Relaxed structures from a DFT study of GaMe3 adsorbed on TiN(111), with a full layer of O in the places of the next N, and H on one O in three

They can include metastable forms and reference structures, such as a clean host or a free molecule. Learned potentials proposed many of the starting structures, and made any amorphous part.

A slab (C3GaH13N36O24Ti48), relaxed in r2SCAN+rVV10 with the first 48 atoms held:
125
Lattice="10.3475 0 0 -5.1737 8.9612 0 0 0 31" pbc="T T F"
O 1.725 0 5
O 6.898 0 5
O -0.862 1.494 5
O 4.311 1.494 5
O 1.725 2.987 5
O 6.898 2.987 5
O -0.862 4.481 5
O 4.311 4.481 5
O -3.449 5.974 5
O 1.725 5.974 5
O -0.862 7.468 5
O 4.311 7.468 5
Ti 3.449 0 5.95
Ti 8.623 0 5.95
Ti 0.862 1.494 5.95
Ti 6.036 1.494 5.95
Ti -1.725 2.987 5.95
Ti 3.449 2.987 5.95
Ti 0.862 4.481 5.95
Ti 6.036 4.481 5.95
Ti -1.725 5.974 5.95
Ti 3.449 5.974 5.95
Ti -4.311 7.468 5.95
Ti 0.862 7.468 5.95
N 0 0 7.17
N 5.174 0 7.17
N 2.587 1.494 7.17
N 7.761 1.494 7.17
N 0 2.987 7.17
N 5.174 2.987 7.17
N -2.587 4.481 7.17
N 2.587 4.481 7.17
N 0 5.974 7.17
N 5.174 5.974 7.17
N -2.587 7.468 7.17
N 2.587 7.468 7.17
Ti 1.725 0 8.389
Ti 6.898 0 8.389
Ti -0.862 1.494 8.389
Ti 4.311 1.494 8.389
Ti 1.725 2.987 8.389
Ti 6.898 2.987 8.389
Ti -0.862 4.481 8.389
Ti 4.311 4.481 8.389
Ti -3.449 5.974 8.389
Ti 1.725 5.974 8.389
Ti -0.862 7.468 8.389
Ti 4.311 7.468 8.389
N 0.859 1.496 9.617
N 6.034 1.499 9.616
N -1.721 2.99 9.616
N 3.453 2.987 9.615
N 0.862 4.477 9.614
N 6.034 4.479 9.614
N -1.725 5.978 9.615
N 3.449 5.978 9.617
N -4.308 7.467 9.616
N 0.868 7.468 9.615
N -1.728 8.957 9.614
N 3.446 8.959 9.613
Ti 5.174 0 10.832
Ti 2.585 1.495 10.834
Ti 7.761 1.493 10.836
Ti 2.593 4.481 10.842
Ti 7.757 4.483 10.841
Ti -0.002 5.972 10.835
Ti 5.173 5.974 10.838
Ti 5.173 8.955 10.84
Ti 0.002 2.99 10.854
Ti 5.175 2.995 10.862
Ti -2.59 7.468 10.86
Ti 2.592 7.468 10.861
N -0.858 1.503 12.069
N 4.315 1.502 12.067
N 1.712 2.987 12.07
N 6.889 2.985 12.066
N -0.855 4.47 12.07
N 4.318 4.471 12.071
N -3.445 5.982 12.07
N 1.726 5.982 12.065
N -0.874 7.467 12.068
N 4.3 7.468 12.071
N -3.442 8.954 12.066
N 1.731 8.952 12.068
Ti 6.074 4.537 13.244
Ti 3.48 5.913 13.239
Ti 5.968 7.475 13.241
Ti 3.489 0.069 13.26
Ti 8.662 0.071 13.262
Ti 0.899 1.42 13.253
Ti 6.075 1.427 13.253
Ti 3.37 2.986 13.256
Ti 8.54 2.995 13.254
Ti 0.909 4.551 13.26
Ti -1.683 5.907 13.255
Ti 0.786 7.47 13.253
O 2.582 1.488 14.266
O 7.759 1.494 14.265
O -2.588 4.483 14.269
O 2.588 4.475 14.269
O 0.002 5.971 14.265
O -0.002 8.959 14.26
O 5.168 8.958 14.27
O -0.002 2.985 14.382
O 5.17 2.978 14.352
O 5.173 5.973 14.379
O -2.581 7.467 14.352
O 2.58 7.471 14.352
H -0.004 2.979 15.346
H 5.205 3.05 15.321
H 2.626 7.396 15.319
H -2.667 7.457 15.32
Ga 5.173 5.971 16.5
H 6.496 3.686 16.576
H 2.533 5.966 16.575
H -3.858 8.259 16.575
H 4.763 3.412 16.994
H -2.752 6.896 16.992
H 3.16 7.605 16.991
C 5.607 4.111 17.052
C 3.344 6.525 17.05
C -3.78 7.277 17.051
H 5.845 4.172 18.12
H 3.277 6.289 18.118
H -3.95 7.452 18.118

A slab (C3GaH13N36O24Ti48), relaxed in r2SCAN+rVV10 with the first 48 atoms held:
125
Lattice="10.3475 0 0 -5.1737 8.9612 0 0 0 31" pbc="T T F"
O 1.725 0 5
O 6.898 0 5
O -0.862 1.494 5
O 4.311 1.494 5
O 1.725 2.987 5
O 6.898 2.987 5
O -0.862 4.481 5
O 4.311 4.481 5
O -3.449 5.974 5
O 1.725 5.974 5
O -0.862 7.468 5
O 4.311 7.468 5
Ti 3.449 0 5.95
Ti 8.623 0 5.95
Ti 0.862 1.494 5.95
Ti 6.036 1.494 5.95
Ti -1.725 2.987 5.95
Ti 3.449 2.987 5.95
Ti 0.862 4.481 5.95
Ti 6.036 4.481 5.95
Ti -1.725 5.974 5.95
Ti 3.449 5.974 5.95
Ti -4.311 7.468 5.95
Ti 0.862 7.468 5.95
N 0 0 7.17
N 5.174 0 7.17
N 2.587 1.494 7.17
N 7.761 1.494 7.17
N 0 2.987 7.17
N 5.174 2.987 7.17
N -2.587 4.481 7.17
N 2.587 4.481 7.17
N 0 5.974 7.17
N 5.174 5.974 7.17
N -2.587 7.468 7.17
N 2.587 7.468 7.17
Ti 1.725 0 8.389
Ti 6.898 0 8.389
Ti -0.862 1.494 8.389
Ti 4.311 1.494 8.389
Ti 1.725 2.987 8.389
Ti 6.898 2.987 8.389
Ti -0.862 4.481 8.389
Ti 4.311 4.481 8.389
Ti -3.449 5.974 8.389
Ti 1.725 5.974 8.389
Ti -0.862 7.468 8.389
Ti 4.311 7.468 8.389
N 0.862 1.498 9.616
N 6.034 1.496 9.617
N -1.721 2.986 9.616
N 3.453 2.988 9.616
N 0.859 4.479 9.614
N 6.034 4.476 9.614
N -1.727 5.978 9.615
N 3.446 5.979 9.615
N -4.306 7.469 9.616
N 0.866 7.47 9.617
N -1.725 8.958 9.614
N 3.448 8.958 9.613
Ti -0.001 0.001 10.835
Ti 5.174 -0.001 10.839
Ti 2.59 1.491 10.841
Ti 7.755 1.49 10.84
Ti -2.585 4.479 10.834
Ti 2.585 4.478 10.835
Ti -0.002 5.979 10.842
Ti 5.173 5.974 10.831
Ti 0.001 2.99 10.854
Ti 5.175 2.985 10.861
Ti -2.58 7.472 10.862
Ti 2.584 7.472 10.861
N -0.857 1.503 12.068
N 4.317 1.5 12.07
N 1.71 2.988 12.07
N 6.888 2.99 12.066
N -0.856 4.469 12.07
N 4.317 4.471 12.067
N -3.445 5.982 12.066
N 1.73 5.98 12.066
N -0.873 7.47 12.072
N 4.3 7.468 12.067
N -3.446 8.952 12.067
N 1.729 8.952 12.072
Ti 3.479 0.062 13.248
Ti 6.077 1.438 13.244
Ti 0.792 7.463 13.242
Ti 8.663 0.069 13.257
Ti 0.91 1.425 13.255
Ti 3.371 2.989 13.25
Ti 8.54 2.983 13.253
Ti 0.9 4.557 13.261
Ti 6.077 4.551 13.261
Ti -1.685 5.907 13.25
Ti 3.489 5.907 13.254
Ti 5.957 7.469 13.253
O 2.589 1.493 14.27
O 7.76 1.488 14.271
O 5.173 2.993 14.349
O 2.585 4.477 14.265
O 7.76 4.478 14.266
O -0.005 5.973 14.271
O 5.172 5.971 14.261
O -2.596 7.462 14.349
O 2.591 7.46 14.349
O 5.171 8.96 14.265
O 5.172 -0.001 14.384
O -0.002 2.984 14.383
H 5.147 2.919 15.318
H -0.006 2.979 15.346
H -2.525 7.473 15.318
H 2.54 7.513 15.318
Ga 5.173 0.001 16.509
H 3.955 2.335 16.646
H -1.413 6.743 16.645
H 2.629 8.851 16.642
H 5.723 2.549 16.946
H 1.931 7.214 16.946
H -2.482 8.168 16.942
C 4.859 1.884 17.067
C -1.475 7.751 17.067
C 1.788 8.295 17.066
H 4.691 1.842 18.148
H -1.357 7.626 18.148
H 1.837 8.465 18.147

A slab (C3GaH13N36O24Ti48), relaxed in r2SCAN+rVV10 with the first 48 atoms held:
125
Lattice="10.3475 0 0 -5.1737 8.9612 0 0 0 31" pbc="T T F"
O 1.725 0 5
O 6.898 0 5
O -0.862 1.494 5
O 4.311 1.494 5
O 1.725 2.987 5
O 6.898 2.987 5
O -0.862 4.481 5
O 4.311 4.481 5
O -3.449 5.974 5
O 1.725 5.974 5
O -0.862 7.468 5
O 4.311 7.468 5
Ti 3.449 0 5.95
Ti 8.623 0 5.95
Ti 0.862 1.494 5.95
Ti 6.036 1.494 5.95
Ti -1.725 2.987 5.95
Ti 3.449 2.987 5.95
Ti 0.862 4.481 5.95
Ti 6.036 4.481 5.95
Ti -1.725 5.974 5.95
Ti 3.449 5.974 5.95
Ti -4.311 7.468 5.95
Ti 0.862 7.468 5.95
N 0 0 7.17
N 5.174 0 7.17
N 2.587 1.494 7.17
N 7.761 1.494 7.17
N 0 2.987 7.17
N 5.174 2.987 7.17
N -2.587 4.481 7.17
N 2.587 4.481 7.17
N 0 5.974 7.17
N 5.174 5.974 7.17
N -2.587 7.468 7.17
N 2.587 7.468 7.17
Ti 1.725 0 8.389
Ti 6.898 0 8.389
Ti -0.862 1.494 8.389
Ti 4.311 1.494 8.389
Ti 1.725 2.987 8.389
Ti 6.898 2.987 8.389
Ti -0.862 4.481 8.389
Ti 4.311 4.481 8.389
Ti -3.449 5.974 8.389
Ti 1.725 5.974 8.389
Ti -0.862 7.468 8.389
Ti 4.311 7.468 8.389
N 0.861 1.498 9.615
N 6.034 1.497 9.616
N -1.72 2.987 9.616
N 3.453 2.988 9.616
N 0.86 4.477 9.614
N 6.034 4.477 9.613
N -1.726 5.978 9.616
N 3.447 5.978 9.616
N -4.307 7.469 9.616
N 0.866 7.469 9.617
N -1.726 8.958 9.614
N 3.447 8.957 9.614
Ti -0.001 0 10.838
Ti 5.173 -0.001 10.839
Ti 2.586 1.494 10.838
Ti 7.76 1.491 10.838
Ti -2.587 4.479 10.836
Ti 2.585 4.48 10.838
Ti 0 5.973 10.839
Ti 5.172 5.975 10.836
Ti 0.002 2.989 10.857
Ti 5.175 2.989 10.857
Ti -2.585 7.47 10.858
Ti 2.588 7.47 10.859
N -0.857 1.501 12.069
N 4.317 1.501 12.068
N 1.711 2.987 12.07
N 6.885 2.987 12.068
N -0.855 4.47 12.069
N 4.318 4.471 12.068
N -3.444 5.982 12.067
N 1.73 5.982 12.07
N -0.875 7.467 12.07
N 4.298 7.468 12.07
N -3.443 8.951 12.069
N 1.731 8.951 12.072
Ti 3.372 2.986 13.245
Ti 8.541 2.987 13.246
Ti 5.956 7.467 13.249
Ti 3.489 0.069 13.258
Ti 8.666 0.071 13.259
Ti 0.904 1.424 13.251
Ti 6.077 1.426 13.253
Ti 0.906 4.552 13.257
Ti 6.078 4.552 13.258
Ti -1.683 5.905 13.252
Ti 3.49 5.902 13.251
Ti 0.781 7.469 13.251
O 2.585 1.491 14.279
O 7.76 1.491 14.274
O 2.587 4.475 14.277
O 7.76 4.477 14.27
O -0.001 5.97 14.274
O 5.172 5.971 14.271
O -5.171 8.959 14.278
O -0.003 8.96 14.278
O -0.005 2.986 14.384
O 5.176 2.991 14.368
O -2.592 7.457 14.366
O 2.586 7.464 14.385
H -0.036 2.996 15.345
H 5.134 2.989 15.335
H -2.614 7.488 15.334
H 2.589 7.455 15.347
H -3.348 8.858 16.54
H 3.608 2.976 16.602
H 4.967 1.858 16.879
H -1.728 8.194 16.874
C -2.649 8.567 17.333
C 4.202 2.467 17.369
H -3.107 7.788 17.942
H 4.672 3.216 18.006
Ga 2.963 1.258 18.294
H 1.418 2.53 19.851
C 2.162 1.744 20.012
H 1.664 0.906 20.499
H 2.913 2.154 20.69

The free adsorbate (C3GaH9), relaxed in r2SCAN+rVV10:
13
C3GaH9
Ga 0 0 -0.008
C 0.427 -1.913 -0.001
H 0.987 -2.166 0.903
H 1.076 -2.159 -0.846
H -0.456 -2.55 -0.046
C -1.87 0.587 -0.003
H -1.979 1.67 -0.047
H -2.371 0.227 0.899
H -2.406 0.15 -0.85
C 1.443 1.326 -0.004
H 1.383 1.939 0.9
H 2.436 0.88 -0.049
H 1.331 2.011 -0.849

A slab (C3GaH13N36O24Ti48), relaxed in rev-vdW-DF2 with the first 48 atoms held:
125
Lattice="10.362 0 0 -5.181 8.9737 0 0 0 31.0434" pbc="T T F"
O 1.727 0 5.007
O 6.908 0 5.007
O -0.863 1.496 5.007
O 4.317 1.496 5.007
O 1.727 2.991 5.007
O 6.908 2.991 5.007
O -0.863 4.487 5.007
O 4.317 4.487 5.007
O -3.454 5.982 5.007
O 1.727 5.982 5.007
O -0.863 7.479 5.007
O 4.317 7.479 5.007
Ti 3.454 0 5.958
Ti 8.635 0 5.958
Ti 0.863 1.496 5.958
Ti 6.045 1.496 5.958
Ti -1.727 2.991 5.958
Ti 3.454 2.991 5.958
Ti 0.863 4.487 5.958
Ti 6.045 4.487 5.958
Ti -1.727 5.982 5.958
Ti 3.454 5.982 5.958
Ti -4.317 7.479 5.958
Ti 0.863 7.479 5.958
N 0 0 7.18
N 5.181 0 7.18
N 2.591 1.496 7.18
N 7.772 1.496 7.18
N 0 2.991 7.18
N 5.181 2.991 7.18
N -2.591 4.487 7.18
N 2.591 4.487 7.18
N 0 5.982 7.18
N 5.181 5.982 7.18
N -2.591 7.479 7.18
N 2.591 7.479 7.18
Ti 1.727 0 8.401
Ti 6.908 0 8.401
Ti -0.863 1.496 8.401
Ti 4.317 1.496 8.401
Ti 1.727 2.991 8.401
Ti 6.908 2.991 8.401
Ti -0.863 4.487 8.401
Ti 4.317 4.487 8.401
Ti -3.454 5.982 8.401
Ti 1.727 5.982 8.401
Ti -0.863 7.479 8.401
Ti 4.317 7.479 8.401
N 0.861 1.498 9.63
N 6.043 1.501 9.629
N -1.723 2.994 9.629
N 3.458 2.991 9.628
N 0.864 4.483 9.628
N 6.042 4.485 9.628
N -1.728 5.987 9.629
N 3.454 5.987 9.63
N -4.314 7.478 9.63
N 0.869 7.479 9.629
N -1.73 8.97 9.627
N 3.451 8.971 9.627
Ti 5.181 0 10.847
Ti 2.59 1.497 10.85
Ti -0.002 5.981 10.85
Ti 7.773 1.495 10.851
Ti 0.002 2.994 10.869
Ti 5.182 2.999 10.877
Ti 2.596 4.487 10.856
Ti 7.768 4.49 10.855
Ti 5.18 5.983 10.855
Ti -2.593 7.478 10.875
Ti 2.595 7.479 10.875
Ti 5.18 8.969 10.855
N -0.859 1.505 12.083
N 4.322 1.505 12.081
N 1.714 2.991 12.085
N 6.898 2.99 12.081
N -0.856 4.476 12.085
N 4.324 4.477 12.086
N -3.449 5.991 12.085
N 1.73 5.99 12.08
N -0.875 7.478 12.082
N 4.306 7.479 12.086
N -3.447 8.966 12.081
N 1.733 8.964 12.082
Ti 3.494 0.069 13.276
Ti 8.674 0.07 13.278
Ti 0.9 1.423 13.269
Ti 6.083 1.429 13.269
Ti 3.376 2.991 13.272
Ti 8.552 2.998 13.27
Ti 6.082 4.547 13.263
Ti 0.91 4.558 13.277
Ti -1.686 5.916 13.272
Ti 3.487 5.921 13.258
Ti 0.787 7.481 13.27
Ti 5.975 7.482 13.259
O 2.586 1.491 14.293
O 7.77 1.496 14.292
O -2.591 4.489 14.296
O 2.591 4.482 14.296
O 0.002 5.979 14.292
O -0.002 8.972 14.288
O 5.176 8.971 14.296
O -0.002 2.989 14.408
O 5.177 2.983 14.379
O 5.18 5.981 14.402
O -2.585 7.477 14.379
O 2.585 7.481 14.378
H -0.004 2.983 15.381
H 5.213 3.046 15.358
H 2.623 7.412 15.357
H -2.664 7.472 15.357
H 6.558 3.721 16.61
H 2.532 5.917 16.61
Ga 5.179 5.981 16.607
H -3.916 8.307 16.609
H 4.823 3.391 17.05
H 3.111 7.584 17.049
C 5.661 4.109 17.119
C 3.315 6.5 17.118
H -2.761 6.971 17.051
C -3.803 7.337 17.119
H 5.913 4.147 18.192
H 3.223 6.263 18.191
H -3.963 7.535 18.192

A slab (C3GaH13N36O24Ti48), relaxed in vdW-DF2 with the first 48 atoms held:
125
Lattice="10.6041 0 0 -5.3021 9.1834 0 0 0 31.7688" pbc="T T F"
O 1.768 0 5.124
O 7.069 0 5.124
O -0.883 1.531 5.124
O 4.418 1.531 5.124
O 1.768 3.061 5.124
O 7.069 3.061 5.124
O -0.883 4.592 5.124
O 4.418 4.592 5.124
O -3.535 6.122 5.124
O 1.768 6.122 5.124
O -0.883 7.653 5.124
O 4.418 7.653 5.124
Ti 3.534 0 6.098
Ti 8.837 0 6.098
Ti 0.883 1.531 6.098
Ti 6.186 1.531 6.098
Ti -1.768 3.061 6.098
Ti 3.534 3.061 6.098
Ti 0.883 4.592 6.098
Ti 6.186 4.592 6.098
Ti -1.768 6.122 6.098
Ti 3.534 6.122 6.098
Ti -4.418 7.653 6.098
Ti 0.883 7.653 6.098
N 0 0 7.348
N 5.302 0 7.348
N 2.651 1.531 7.348
N 7.953 1.531 7.348
N 0 3.061 7.348
N 5.302 3.061 7.348
N -2.651 4.592 7.348
N 2.651 4.592 7.348
N 0 6.122 7.348
N 5.302 6.122 7.348
N -2.651 7.653 7.348
N 2.651 7.653 7.348
Ti 1.768 0 8.597
Ti 7.069 0 8.597
Ti -0.883 1.531 8.597
Ti 4.418 1.531 8.597
Ti 1.768 3.061 8.597
Ti 7.069 3.061 8.597
Ti -0.883 4.592 8.597
Ti 4.418 4.592 8.597
Ti -3.535 6.122 8.597
Ti 1.768 6.122 8.597
Ti -0.883 7.653 8.597
Ti 4.418 7.653 8.597
N 0.881 1.534 9.853
N 6.184 1.537 9.852
N -1.763 3.064 9.853
N 3.54 3.062 9.852
N 0.883 4.587 9.851
N 6.183 4.589 9.851
N -1.769 6.127 9.852
N 3.534 6.127 9.853
N -4.414 7.653 9.853
N 0.89 7.653 9.852
N -1.771 9.179 9.85
N 3.532 9.18 9.85
Ti 5.302 0 11.09
Ti 2.65 1.532 11.093
Ti 7.954 1.53 11.094
Ti 0.002 3.065 11.128
Ti 5.304 3.069 11.136
Ti 2.656 4.592 11.101
Ti 7.95 4.594 11.101
Ti -0.003 6.12 11.094
Ti 5.301 6.122 11.1
Ti -2.653 7.654 11.135
Ti 2.656 7.654 11.135
Ti 5.301 9.178 11.1
N -0.88 1.538 12.365
N 4.421 1.538 12.361
N 1.757 3.061 12.366
N 7.061 3.061 12.363
N -0.877 4.583 12.366
N 4.425 4.585 12.37
N -3.532 6.13 12.368
N 1.769 6.128 12.362
N -0.894 7.652 12.362
N 4.409 7.652 12.37
N -3.529 9.177 12.363
N 1.773 9.175 12.362
Ti 3.582 0.081 13.585
Ti 8.884 0.083 13.591
Ti 0.929 1.447 13.581
Ti 6.231 1.453 13.577
Ti 3.442 3.062 13.584
Ti 8.741 3.068 13.582
Ti 0.936 4.676 13.59
Ti 6.227 4.668 13.581
Ti -1.719 6.044 13.584
Ti 3.581 6.051 13.575
Ti 0.794 7.657 13.577
Ti 6.101 7.652 13.575
O 10.598 0 14.605
O 2.649 1.525 14.602
O 7.951 1.531 14.602
O -2.649 4.594 14.604
O 2.65 4.586 14.605
O 0.002 6.121 14.602
O -0.002 9.182 14.597
O 5.299 3.049 14.699
O -0.001 3.059 14.721
O 5.302 6.121 14.696
O -2.642 7.655 14.699
O 2.642 7.658 14.699
H -0.003 3.054 15.692
H 5.328 3.059 15.672
H 2.636 7.621 15.672
H -2.671 7.671 15.672
H 6.839 3.978 16.944
H 2.677 5.863 16.947
H -4.213 8.527 16.945
Ga 5.303 6.123 17.173
H 5.193 3.489 17.484
H -2.966 7.347 17.483
H 3.076 7.534 17.483
C 5.979 4.25 17.559
C 3.343 6.473 17.56
C -4.018 7.646 17.559
H 6.311 4.244 18.603
H 3.172 6.192 18.604
H -4.178 7.935 18.602
